Relaxed structures: Y3CTe

In Y3CTe, one Y atom in 18 (14-fold site) was replaced by Ti, Gd or Hf. All runs used one cell of 30 atoms, in which the atoms and the lattice relaxed.

Y3CTe (Cmcm), relaxed in PBEsol:
{"group": "Cmcm", "cell": {"a": 3.815, "b": 12.296, "c": 9.625}, "sites": [["C", "4a", 0, 0, 0], ["Te", "4c", 0, 0.2496, 0.75], ["Y", "4c", 0, 0.0477, 0.25], ["Y", "8f", 0, 0.3754, 0.0438]]}

Ti substituting for Y (14-fold site) in Y3CTe (Cmcm), 1 in 18, relaxed in PBEsol:
{"group": "Amm2", "cell": {"a": 9.461, "b": 11.395, "c": 12.34}, "sites": [["C", "4c", 0.273, 0, 0.3284], ["C", "8f", 0.2503, 0.1673, 0.8338], ["Te", "2a", 0, 0, 0.0864], ["Te", "2b", 0.5, 0, 0.5892], ["Te", "4d", 0, 0.1659, 0.582], ["Te", "4e", 0.5, 0.1618, 0.0868], ["Ti", "2b", 0.5, 0, 0.2912], ["Y", "2a", 0, 0, 0.378], ["Y", "4c", 0.2052, 0, 0.7086], ["Y", "4c", 0.2938, 0, 0.9567], ["Y", "4d", 0, 0.1698, 0.8827], ["Y", "4e", 0.5, 0.169, 0.7839], ["Y", "8f", 0.2104, 0.1669, 0.2089], ["Y", "8f", 0.3003, 0.1646, 0.4567]]}

Gd substituting for Y (14-fold site) in Y3CTe (Cmcm), 1 in 18, spin-polarized, relaxed in PBEsol:
{"group": "Amm2", "cell": {"a": 9.632, "b": 11.426, "c": 12.313}, "sites": [["C", "4c", 0.2491, 0, 0.3341], ["C", "8f", 0.2504, 0.1672, 0.8331], ["Gd", "2b", 0.5, 0, 0.2869], ["Te", "2a", 0, 0, 0.0828], ["Te", "2b", 0.5, 0, 0.5832], ["Te", "4d", 0, 0.1668, 0.5838], ["Te", "4e", 0.5, 0.1663, 0.0832], ["Y", "2a", 0, 0, 0.3824], ["Y", "4c", 0.206, 0, 0.7086], ["Y", "4c", 0.2943, 0, 0.9573], ["Y", "4d", 0, 0.1666, 0.8811], ["Y", "4e", 0.5, 0.167, 0.7847], ["Y", "8f", 0.2052, 0.1663, 0.2086], ["Y", "8f", 0.2933, 0.1667, 0.4581]]}

Hf substituting for Y (14-fold site) in Y3CTe (Cmcm), 1 in 18, relaxed in PBEsol:
{"group": "Amm2", "cell": {"a": 9.517, "b": 11.411, "c": 12.309}, "sites": [["C", "4c", 0.2649, 0, 0.3299], ["C", "8f", 0.25, 0.1665, 0.8338], ["Hf", "2b", 0.5, 0, 0.2872], ["Te", "2a", 0, 0, 0.086], ["Te", "2b", 0.5, 0, 0.5881], ["Te", "4d", 0, 0.1657, 0.5824], ["Te", "4e", 0.5, 0.1626, 0.0862], ["Y", "2a", 0, 0, 0.3784], ["Y", "4c", 0.206, 0, 0.7086], ["Y", "4c", 0.2935, 0, 0.9575], ["Y", "4d", 0, 0.169, 0.8823], ["Y", "4e", 0.5, 0.1699, 0.7848], ["Y", "8f", 0.2083, 0.1676, 0.2085], ["Y", "8f", 0.2985, 0.1651, 0.4568]]}
